Relaxed structures from a DFT study of Co on Cd's site at the coherent twin boundary on (111) in CdTe (F-43m)

They can include metastable forms and reference structures, such as a clean host or a free molecule. Learned potentials proposed many of the starting structures, and made any amorphous part.

A guest at one site (Cd119CoTe120, net moment 3 μB), relaxed in r2SCAN:
240
Lattice="13.9106 -8.0313 0 0 16.0625 0 0 0 37.8799" pbc="T T T"
Cd 9.275 0 0.003
Cd 4.638 8.031 0.003
Te 6.956 -4.015 2.838
Te 11.592 -4.015 2.835
Te 0.001 0 2.834
Te 4.639 0.001 2.835
Te 9.275 0 2.846
Te 2.32 4.016 2.835
Te 6.957 4.016 2.837
Te 11.593 4.015 2.835
Te 0.001 8.031 2.837
Te 4.638 8.031 2.846
Te 9.274 8.032 2.835
Te 2.319 12.046 2.835
Cd 9.275 -5.354 3.786
Cd 2.32 -1.339 3.781
Cd 6.953 -1.339 3.791
Cd 11.595 -1.34 3.79
Cd 0.001 2.678 3.781
Cd 4.638 2.677 3.786
Cd 9.275 2.68 3.79
Cd 2.317 6.691 3.79
Cd 6.959 6.692 3.79
Cd 11.593 6.693 3.781
Cd 0.001 10.709 3.786
Cd 4.638 10.711 3.791
Te 9.274 -5.354 6.627
Te 2.317 -1.337 6.622
Te 6.947 -1.34 6.632
Te 11.598 -1.344 6.632
Te 0 2.676 6.622
Te 4.637 2.677 6.626
Te 9.276 2.686 6.632
Te 2.313 6.687 6.632
Te 6.964 6.691 6.632
Te 11.594 6.694 6.622
Te 0 10.709 6.626
Te 4.635 10.717 6.633
Cd 11.595 -6.694 7.576
Cd 4.626 -2.67 7.603
Cd 9.271 -2.675 7.575
Cd 2.316 1.338 7.576
Cd 6.958 1.34 7.575
Cd 11.592 1.336 7.575
Cd 0 5.342 7.602
Cd 4.64 5.357 7.575
Cd 9.285 5.361 7.602
Cd 2.319 9.367 7.575
Cd 6.953 9.372 7.576
Cd 0.001 13.389 7.576
Te 11.59 -6.691 10.422
Te 9.264 -2.673 10.421
Te 2.319 1.34 10.423
Te 6.962 1.345 10.421
Te 11.593 1.33 10.421
Te 4.645 5.358 10.421
Te 2.316 9.361 10.421
Te 6.947 9.376 10.421
Te -0.001 13.385 10.423
Te 4.606 -2.659 10.452
Te -0.001 5.32 10.452
Te 9.302 5.372 10.452
Cd 9.27 -5.352 11.363
Cd 2.285 -1.32 11.42
Cd 6.946 -1.334 11.369
Cd 11.591 -1.348 11.369
Cd -0.001 2.641 11.42
Cd 4.639 2.679 11.362
Cd 9.281 2.682 11.369
Cd 2.317 6.683 11.369
Cd 6.962 6.698 11.369
Cd 11.623 6.712 11.419
Cd -0.001 10.706 11.362
Cd 4.628 10.714 11.369
Te 9.269 -5.352 14.2
Te 11.594 -1.373 14.208
Te 6.922 -1.324 14.208
Te 4.639 2.679 14.199
Te 9.301 2.697 14.208
Te 13.909 2.674 14.199
Te 2.314 6.658 14.208
Te 6.985 6.708 14.208
Te 4.607 10.728 14.208
Te 13.909 -5.545 14.269
Te 2.151 -1.243 14.269
Te 11.756 6.788 14.268
Co 13.909 -8.031 15.143
Cd 11.624 -4.067 15.138
Cd 6.945 -4.011 15.139
Cd 4.574 -0.002 15.138
Cd 9.272 0 15.134
Cd 2.284 3.964 15.138
Cd 6.962 4.021 15.139
Cd 11.619 4.07 15.138
Cd -0.001 8.021 15.138
Cd 4.636 8.032 15.134
Cd 9.333 8.029 15.138
Cd 2.288 12.102 15.138
Te -0.001 0 17.775
Te 6.955 -4.017 17.979
Te 11.595 -4.019 17.978
Te 4.631 -0.003 17.978
Te 9.272 0 17.975
Te 13.909 0.001 17.979
Te 2.312 4.013 17.978
Te 6.952 4.014 17.979
Te 11.59 4.021 17.977
Te 4.636 8.031 17.976
Te 9.277 8.028 17.978
Te 2.317 12.052 17.978
Cd 11.627 -6.714 18.871
Cd 4.636 -2.678 18.926
Cd 9.275 -2.679 18.921
Cd 13.909 -2.676 18.926
Cd 2.281 1.318 18.872
Cd 6.952 1.336 18.921
Cd 11.59 1.341 18.921
Cd 4.633 5.353 18.921
Cd 9.271 5.353 18.926
Cd 13.909 5.396 18.871
Cd 2.317 9.372 18.921
Cd 6.956 9.368 18.921
Te 11.607 -6.703 21.719
Te 2.301 1.328 21.72
Te -0.001 13.404 21.72
Te 4.637 -2.679 21.765
Te 9.277 -2.679 21.761
Te 6.951 1.335 21.761
Te 11.59 1.343 21.761
Te -0.001 5.355 21.765
Te 4.631 5.352 21.761
Te 9.271 5.353 21.765
Te 2.318 9.374 21.761
Te 6.958 9.366 21.761
Cd 9.291 -5.365 22.686
Cd 13.909 -5.358 22.699
Cd 2.314 -1.338 22.699
Cd 6.958 -1.343 22.709
Cd 11.592 -1.335 22.709
Cd 4.618 2.666 22.686
Cd 9.268 2.675 22.709
Cd 2.316 6.697 22.709
Cd 6.951 6.689 22.709
Cd 11.594 6.694 22.699
Cd -0.001 10.729 22.686
Cd 4.64 10.706 22.71
Te 9.28 -5.359 25.532
Te 2.316 -1.338 25.539
Te 6.956 -1.341 25.549
Te 11.592 -1.337 25.549
Te 0 2.675 25.539
Te 4.63 2.672 25.531
Te 9.271 2.676 25.549
Te 2.317 6.694 25.549
Te 6.954 6.691 25.549
Te 11.593 6.693 25.539
Te 0 10.716 25.531
Te 4.638 10.707 25.55
Cd 6.963 -4.021 26.494
Cd 11.593 -4.018 26.496
Cd -0.001 -0.001 26.497
Cd 4.635 -0.001 26.495
Cd 9.273 -0.001 26.502
Cd 2.317 4.014 26.495
Cd 6.947 4.01 26.494
Cd 11.592 4.016 26.495
Cd 0 8.04 26.493
Cd 4.636 8.031 26.502
Cd 9.275 8.03 26.496
Cd 2.317 12.048 26.496
Te 6.958 -4.018 29.341
Te 11.593 -4.016 29.342
Te 0.001 -0.001 29.343
Te 4.637 0 29.342
Te 9.274 0 29.348
Te 2.319 4.015 29.342
Te 6.953 4.014 29.341
Te 11.593 4.015 29.342
Te 0.001 8.034 29.341
Te 4.637 8.031 29.348
Te 9.275 8.031 29.343
Te 2.319 12.046 29.342
Cd 9.275 -5.355 30.296
Cd 2.319 -1.339 30.293
Cd 6.955 -1.341 30.293
Cd 11.595 -1.339 30.292
Cd 0.001 2.677 30.293
Cd 4.637 2.676 30.295
Cd 9.274 2.678 30.292
Cd 2.317 6.692 30.292
Cd 6.957 6.691 30.293
Cd 11.593 6.692 30.293
Cd 0.001 10.709 30.295
Cd 4.639 10.709 30.293
Te 9.274 -5.354 33.136
Te 2.32 -1.339 33.133
Te 6.956 -1.339 33.134
Te 11.594 -1.339 33.134
Te 0.001 2.677 33.134
Te 4.639 2.677 33.136
Te 9.275 2.677 33.134
Te 2.319 6.692 33.134
Te 6.957 6.692 33.134
Te 11.593 6.692 33.133
Te 0.001 10.707 33.136
Te 4.638 10.709 33.134
Cd 11.593 -6.693 34.083
Cd 4.638 -2.677 34.084
Cd 9.275 -2.676 34.085
Cd 2.32 1.338 34.083
Cd 6.958 1.338 34.085
Cd 11.592 1.337 34.084
Cd 0.001 5.354 34.084
Cd 4.638 5.355 34.084
Cd 9.275 5.354 34.084
Cd 2.32 9.369 34.085
Cd 6.955 9.369 34.085
Cd 0.001 13.385 34.083
Te 11.593 -6.693 36.924
Te 4.638 -2.677 36.926
Te 9.274 -2.676 36.927
Te 2.32 1.339 36.924
Te 6.959 1.338 36.927
Te 11.592 1.337 36.927
Te 0.001 5.354 36.925
Te 4.639 5.356 36.926
Te 9.275 5.354 36.925
Te 2.321 9.368 36.927
Te 6.955 9.37 36.927
Te 0.002 13.385 36.924
Cd 6.956 -4.016 37.876
Cd 11.593 -4.015 37.874
Cd 0.001 0 37.873
Cd 4.639 0.001 37.873
Cd 2.321 4.016 37.873
Cd 6.957 4.016 37.876
Cd 11.594 4.015 37.873
Cd 0.001 8.031 37.876
Cd 9.274 8.032 37.874
Cd 2.32 12.046 37.874

A guest at one site (Cd119CoTe120, net moment 3 μB), relaxed in r2SCAN:
240
Lattice="13.9106 -8.0313 0 0 16.0625 0 0 0 37.8799" pbc="T T T"
Cd 6.961 -4.017 -0.003
Cd 11.605 -4.023 0.025
Cd 0.001 0 -0.001
Cd 4.637 0 0
Cd 9.278 -0.004 -0.003
Cd 2.319 4.015 -0.001
Cd 6.943 4.008 0.026
Cd 11.588 4.014 -0.003
Cd 0.002 8.036 -0.003
Cd 4.636 8.036 -0.003
Cd 9.271 8.027 -0.003
Cd 2.319 12.062 0.026
Te 6.964 -4.02 2.837
Te 0 -0.001 2.841
Te 4.638 0 2.841
Te 9.283 -0.005 2.837
Te 2.319 4.016 2.841
Te 11.584 4.011 2.837
Te 0.001 8.041 2.837
Te 4.637 8.041 2.837
Te 9.266 8.026 2.837
Te 11.621 -4.032 2.87
Te 6.927 3.999 2.87
Te 2.319 12.08 2.87
Cd 9.283 -5.359 3.787
Cd 2.319 -1.304 3.836
Cd 6.96 -1.341 3.775
Cd 11.601 -1.343 3.787
Cd 0.031 2.659 3.836
Cd 4.607 2.66 3.836
Cd 9.266 2.672 3.787
Cd 2.319 6.697 3.775
Cd 6.948 6.688 3.787
Cd 11.589 6.691 3.775
Cd 0 10.718 3.787
Cd 4.638 10.717 3.788
Te 9.307 -5.37 6.626
Te 11.623 -1.359 6.627
Te 6.963 -1.342 6.613
Te 9.241 2.661 6.627
Te 2.319 6.7 6.612
Te 6.925 6.672 6.627
Te 11.586 6.688 6.613
Te 0.003 10.745 6.627
Te 4.635 10.745 6.627
Te 2.319 -1.149 6.686
Te 0.165 2.582 6.686
Te 4.473 2.582 6.685
Cd 11.655 -6.696 7.559
Cd 9.286 -2.684 7.562
Cd 4.609 -2.621 7.56
Co 2.319 1.339 7.557
Cd 6.893 1.335 7.561
Cd 11.593 1.339 7.557
Cd 0.034 5.302 7.56
Cd 4.604 5.302 7.561
Cd 9.264 5.348 7.562
Cd 2.319 9.382 7.562
Cd 6.956 9.37 7.557
Cd 0.03 13.441 7.561
Te 2.319 1.339 10.202
Te 11.597 -6.692 10.404
Te 4.635 -2.673 10.405
Te 9.273 -2.677 10.407
Te 6.951 1.339 10.405
Te 11.592 1.339 10.403
Te 4.635 5.35 10.405
Te 0.003 5.35 10.405
Te 9.275 5.355 10.407
Te 2.319 9.369 10.407
Te 6.956 9.37 10.404
Te 0.003 13.39 10.406
Cd 2.319 -1.295 11.303
Cd 11.593 -1.34 11.35
Cd 0.038 2.656 11.303
Cd 4.599 2.655 11.303
Cd 0.001 10.71 11.35
Cd 9.276 -5.355 11.35
Cd 6.953 -1.337 11.351
Cd 9.273 2.677 11.35
Cd 2.319 6.69 11.351
Cd 6.955 6.692 11.35
Cd 11.594 6.695 11.351
Cd 4.637 10.71 11.35
Te 9.277 -5.357 14.189
Te 2.319 -1.319 14.151
Te 6.957 -1.339 14.191
Te 11.597 -1.34 14.189
Te 0.017 2.668 14.15
Te 4.621 2.668 14.151
Te 9.27 2.674 14.189
Te 2.319 6.694 14.191
Te 6.951 6.691 14.189
Te 11.591 6.692 14.191
Te -0.001 10.713 14.189
Te 4.638 10.713 14.189
Cd 6.96 -4.016 15.137
Cd 11.61 -4.026 15.114
Cd 0.002 0.001 15.128
Cd 4.635 0.001 15.128
Cd 9.277 -0.003 15.137
Cd 2.318 4.013 15.129
Cd 6.938 4.005 15.114
Cd 11.588 4.015 15.137
Cd 0.002 8.035 15.137
Cd 4.635 8.035 15.137
Cd 9.271 8.028 15.137
Cd 2.318 12.068 15.114
Te 6.957 -4.016 17.977
Te 11.599 -4.019 17.96
Te 0.001 0.001 17.969
Te 4.636 0.001 17.969
Te 9.275 -0.001 17.977
Te 2.318 4.014 17.969
Te 6.948 4.012 17.96
Te 11.59 4.016 17.977
Te 0.001 8.033 17.977
Te 4.636 8.033 17.977
Te 9.272 8.03 17.977
Te 2.318 12.055 17.96
Cd 11.593 -6.692 18.92
Cd 4.636 -2.676 18.92
Cd 9.282 -2.682 18.917
Cd 2.318 1.339 18.921
Cd 6.954 1.339 18.92
Cd 11.592 1.339 18.925
Cd 9.265 5.35 18.918
Cd 0 5.353 18.92
Cd 4.636 5.353 18.92
Cd 2.318 9.38 18.918
Cd 6.955 9.37 18.925
Cd 0 13.387 18.92
Te 11.593 -6.693 21.761
Te 4.636 -2.676 21.761
Te 9.277 -2.679 21.76
Te 2.318 1.339 21.762
Te 6.954 1.339 21.761
Te 11.592 1.339 21.766
Te 0 5.354 21.761
Te 4.636 5.354 21.761
Te 9.27 5.352 21.76
Te 2.318 9.374 21.76
Te 6.955 9.37 21.766
Te 0 13.386 21.762
Cd 9.274 -5.355 22.713
Cd 2.318 -1.338 22.712
Cd 6.957 -1.34 22.707
Cd 11.593 -1.339 22.712
Cd 0 2.677 22.712
Cd 4.636 2.677 22.712
Cd 9.272 2.677 22.713
Cd 2.318 6.695 22.707
Cd 6.954 6.692 22.713
Cd 11.59 6.692 22.707
Cd 0 10.71 22.713
Cd 4.636 10.71 22.713
Te 6.955 -1.339 25.55
Te 2.318 6.693 25.55
Te 11.591 6.692 25.55
Te 9.273 -5.355 25.554
Te 2.318 -1.338 25.554
Te 11.592 -1.339 25.554
Te 0 2.677 25.553
Te 4.636 2.676 25.553
Te 9.273 2.677 25.554
Te 6.954 6.693 25.554
Te -0.001 10.709 25.554
Te 4.637 10.709 25.554
Cd 6.955 -4.015 26.506
Cd 11.592 -4.016 26.505
Cd 4.638 -0.001 26.507
Cd 9.273 -0.001 26.506
Cd 2.318 4.017 26.507
Cd 6.954 4.015 26.506
Cd 11.591 4.017 26.507
Cd 0.001 8.031 26.506
Cd 4.635 8.031 26.507
Cd 9.274 8.03 26.506
Cd 13.909 8.03 26.507
Cd 2.318 12.048 26.506
Te 6.956 -4.015 29.353
Te 11.593 -4.016 29.352
Te 4.638 -0.001 29.354
Te 9.273 -0.001 29.353
Te 2.318 4.017 29.354
Te 6.955 4.015 29.352
Te 11.592 4.016 29.353
Te 0.001 8.031 29.353
Te 4.636 8.031 29.353
Te 9.274 8.03 29.353
Te 13.909 8.03 29.354
Te 2.318 12.048 29.352
Cd 9.274 -5.354 30.301
Cd 2.318 -1.338 30.302
Cd 6.956 -1.339 30.308
Cd 11.592 -1.339 30.301
Cd 0 2.677 30.302
Cd 4.636 2.677 30.302
Cd 9.273 2.677 30.301
Cd 2.318 6.694 30.308
Cd 6.955 6.692 30.301
Cd 11.591 6.692 30.308
Cd 0 10.709 30.301
Cd 4.637 10.709 30.301
Te 9.275 -5.354 33.142
Te 2.319 -1.339 33.143
Te 6.959 -1.34 33.15
Te 11.593 -1.34 33.142
Te 0 2.677 33.143
Te 4.637 2.677 33.143
Te 9.273 2.677 33.142
Te 2.319 6.696 33.15
Te 6.955 6.691 33.142
Te 11.589 6.691 33.15
Te 0.001 10.709 33.142
Te 4.637 10.709 33.142
Cd 11.592 -6.692 34.094
Cd 4.637 -2.678 34.094
Cd 9.279 -2.68 34.098
Cd 2.319 1.338 34.09
Cd 6.956 1.339 34.094
Cd 11.592 1.338 34.086
Cd 0 5.354 34.094
Cd 4.638 5.354 34.094
Cd 9.269 5.351 34.099
Cd 2.319 9.375 34.099
Cd 6.956 9.37 34.086
Cd 0.001 13.385 34.094
Te 11.591 -6.694 36.936
Te 4.639 -2.678 36.936
Te 9.288 -2.685 36.941
Te 2.319 1.338 36.931
Te 6.957 1.337 36.936
Te 11.593 1.338 36.926
Te 9.261 5.346 36.941
Te 0.001 5.356 36.936
Te 4.637 5.356 36.936
Te 2.319 9.385 36.941
Te 6.956 9.37 36.926
Te -0.001 13.385 36.936

A guest at one site (Cd119CoTe120, net moment 3 μB), relaxed in r2SCAN:
240
Lattice="13.9106 -8.0313 0 0 16.0625 0 0 0 37.8799" pbc="T T T"
Cd 6.956 -4.014 0.005
Cd 11.595 -4.018 0.005
Cd 0.001 0 -0.002
Cd 9.274 0 -0.002
Cd 11.591 4.013 0.006
Cd 0.003 8.03 0.006
Cd 4.637 8.03 -0.002
Cd 9.272 8.03 0.005
Cd 2.318 12.049 0.005
Te 6.957 -4.008 2.847
Te 11.598 -4.021 2.847
Te -0.001 0 2.84
Te 4.637 -0.006 2.833
Te 9.275 -0.001 2.84
Te 2.313 4.019 2.833
Te 6.961 4.019 2.833
Te 11.586 4.01 2.847
Te 0.008 8.029 2.847
Te 4.637 8.033 2.84
Te 9.266 8.029 2.847
Te 2.317 12.055 2.847
Cd 9.274 -5.354 3.791
Cd 2.317 -1.329 3.802
Cd 6.957 -1.329 3.802
Cd 11.594 -1.34 3.785
Cd 0.008 2.672 3.802
Cd 4.637 2.677 3.752
Cd 9.266 2.672 3.802
Cd 2.327 6.689 3.802
Cd 6.947 6.689 3.802
Cd 11.59 6.692 3.785
Cd 0 10.708 3.791
Cd 4.637 10.711 3.785
Te 9.273 -5.353 6.632
Te 2.319 -1.317 6.644
Te 6.954 -1.316 6.644
Te 11.594 -1.339 6.625
Te 0.018 2.668 6.644
Te 4.636 2.678 6.591
Te 9.255 2.668 6.644
Te 2.336 6.682 6.644
Te 6.937 6.682 6.644
Te 11.59 6.693 6.625
Te -0.001 10.709 6.633
Te 4.637 10.711 6.625
Cd 11.596 -6.692 7.577
Cd 4.637 -2.673 7.571
Cd 9.271 -2.672 7.577
Cd 11.587 1.339 7.577
Cd 2.351 1.358 7.626
Cd 6.922 1.358 7.626
Cd 4.636 5.318 7.626
Cd 0.003 5.353 7.571
Cd 9.271 5.353 7.572
Cd 2.321 9.367 7.577
Cd 6.952 9.367 7.577
Cd 0.002 13.391 7.577
Te 11.623 -6.679 10.422
Te 9.246 -2.655 10.422
Te 13.907 -2.674 10.415
Te 11.56 1.353 10.422
Te 9.276 5.358 10.415
Te 2.322 9.338 10.422
Te 6.95 9.337 10.422
Te 0.026 13.408 10.422
Te 4.636 13.383 10.415
Te 2.483 1.435 10.48
Te 6.789 1.435 10.48
Te 4.636 5.165 10.48
Cd 9.273 -5.353 11.347
Cd -0.001 10.71 11.347
Cd 2.345 -1.284 11.352
Cd 6.926 -1.283 11.352
Cd 11.584 -1.333 11.357
Cd 0.06 2.676 11.351
Co 4.636 2.678 11.355
Cd 9.212 2.676 11.351
Cd 2.35 6.643 11.352
Cd 6.921 6.643 11.352
Cd 11.599 6.698 11.357
Cd 4.636 10.701 11.357
Te 4.636 2.678 13.987
Te 9.273 -5.353 14.188
Te 2.317 -1.332 14.191
Te 6.955 -1.331 14.191
Te 11.593 -1.338 14.196
Te 0.004 2.674 14.19
Te 9.268 2.675 14.19
Te 2.323 6.691 14.191
Te 6.949 6.691 14.191
Te 11.59 6.693 14.196
Te -0.001 10.709 14.188
Te 4.636 10.711 14.196
Cd 13.909 -8.031 15.141
Cd 6.956 -4.011 15.134
Cd 11.594 -4.018 15.134
Cd 4.636 0.043 15.084
Cd 9.274 0 15.14
Cd 2.354 3.995 15.084
Cd 6.918 3.995 15.084
Cd 11.588 4.014 15.134
Cd 0.003 8.032 15.134
Cd 4.636 8.033 15.141
Cd 9.269 8.032 15.134
Cd 2.316 12.051 15.135
Te 4.636 0.019 17.933
Te 2.334 4.006 17.932
Te 6.939 4.007 17.933
Te 6.957 -4.01 17.974
Te 11.596 -4.019 17.974
Te 9.275 -0.001 17.98
Te 11.588 4.012 17.974
Te 0.005 8.03 17.974
Te 4.636 8.033 17.98
Te 9.268 8.03 17.974
Te 13.909 8.031 17.98
Te 2.317 12.052 17.975
Cd 4.637 -2.656 18.899
Cd 9.278 -2.678 18.924
Cd 2.321 1.341 18.912
Cd 6.951 1.341 18.912
Cd 11.595 1.335 18.924
Cd 0.018 5.344 18.899
Cd 9.255 5.344 18.899
Cd 4.636 5.351 18.912
Cd 13.905 5.353 18.924
Cd 2.319 9.375 18.924
Cd 6.953 9.375 18.924
Cd 11.588 9.367 18.924
Te 4.637 -2.669 21.745
Te 0.007 5.35 21.744
Te 9.266 5.35 21.745
Te 9.276 -2.678 21.764
Te 2.32 1.339 21.753
Te 6.954 1.339 21.753
Te 11.594 1.336 21.764
Te 4.637 5.352 21.753
Te 13.908 5.353 21.764
Te 2.319 9.372 21.764
Te 6.955 9.372 21.764
Te 11.591 9.368 21.764
Cd 9.274 -5.355 22.713
Cd 2.319 -1.338 22.704
Cd 6.955 -1.338 22.705
Cd 11.601 -1.344 22.703
Cd 0.001 2.676 22.704
Cd 4.637 2.677 22.707
Cd 9.272 2.676 22.704
Cd 2.319 6.691 22.705
Cd 6.954 6.691 22.705
Cd 11.583 6.687 22.703
Cd 0 10.708 22.713
Cd 4.637 10.718 22.703
Te 2.319 -1.339 25.546
Te 6.955 -1.339 25.546
Te 11.596 -1.341 25.546
Te 0.001 2.676 25.546
Te 4.637 2.676 25.547
Te 9.273 2.676 25.546
Te 2.319 6.691 25.546
Te 6.955 6.691 25.546
Te 11.589 6.69 25.546
Te 4.637 10.711 25.546
Te 9.274 -5.355 25.553
Te 0 10.708 25.553
Cd 6.955 -4.015 26.503
Cd 11.594 -4.017 26.503
Cd 4.637 -0.001 26.501
Cd 9.276 -0.002 26.497
Cd 2.319 4.015 26.501
Cd 6.955 4.015 26.501
Cd 11.591 4.014 26.503
Cd 0.002 8.029 26.503
Cd 4.637 8.033 26.497
Cd 9.273 8.029 26.503
Cd 13.909 8.029 26.497
Cd 2.319 12.048 26.503
Te 6.956 -4.017 29.349
Te 11.593 -4.016 29.349
Te 0.001 -0.001 29.345
Te 4.638 -0.002 29.348
Te 9.274 -0.001 29.345
Te 2.319 4.015 29.348
Te 6.957 4.015 29.348
Te 11.593 4.015 29.349
Te 0.001 8.03 29.349
Te 4.638 8.03 29.345
Te 9.275 8.03 29.349
Te 2.319 12.046 29.349
Cd 9.275 -5.355 30.299
Cd 2.318 -1.339 30.298
Cd 6.957 -1.339 30.298
Cd 11.592 -1.339 30.298
Cd 0.001 2.675 30.298
Cd 4.638 2.676 30.296
Cd 9.275 2.675 30.298
Cd 2.32 6.692 30.298
Cd 6.955 6.692 30.298
Cd 11.594 6.692 30.298
Cd 0.001 10.707 30.299
Cd 4.638 10.706 30.298
Te 9.274 -5.355 33.14
Te 6.957 -1.34 33.139
Te 11.591 -1.338 33.139
Te 0 2.676 33.139
Te 4.638 2.676 33.137
Te 9.275 2.676 33.139
Te 2.319 6.693 33.139
Te 6.956 6.693 33.139
Te 11.595 6.693 33.139
Te 0.001 10.707 33.14
Te 4.638 10.705 33.139
Te 2.318 14.722 33.139
Cd 11.592 -6.693 34.091
Cd 9.274 -2.679 34.091
Cd 2.319 1.338 34.086
Cd 6.956 1.338 34.086
Cd 11.594 1.338 34.092
Cd -0.001 5.354 34.086
Cd 4.638 5.353 34.086
Cd 9.276 5.354 34.086
Cd 2.318 9.369 34.092
Cd 6.957 9.369 34.091
Cd 0.001 13.384 34.091
Cd 4.638 13.383 34.086
Te 9.276 -2.679 36.933
Te 13.908 -2.676 36.928
Te 2.319 1.338 36.928
Te 6.956 1.338 36.928
Te 11.594 1.337 36.933
Te 4.637 5.354 36.928
Te 9.277 5.355 36.928
Te 13.909 5.352 36.933
Te 2.319 9.371 36.933
Te 6.956 9.371 36.933
Te 11.591 9.368 36.933
Te 4.637 13.381 36.928
Cd 4.637 -0.004 37.872
Cd 2.316 4.017 37.872
Cd 6.959 4.017 37.872
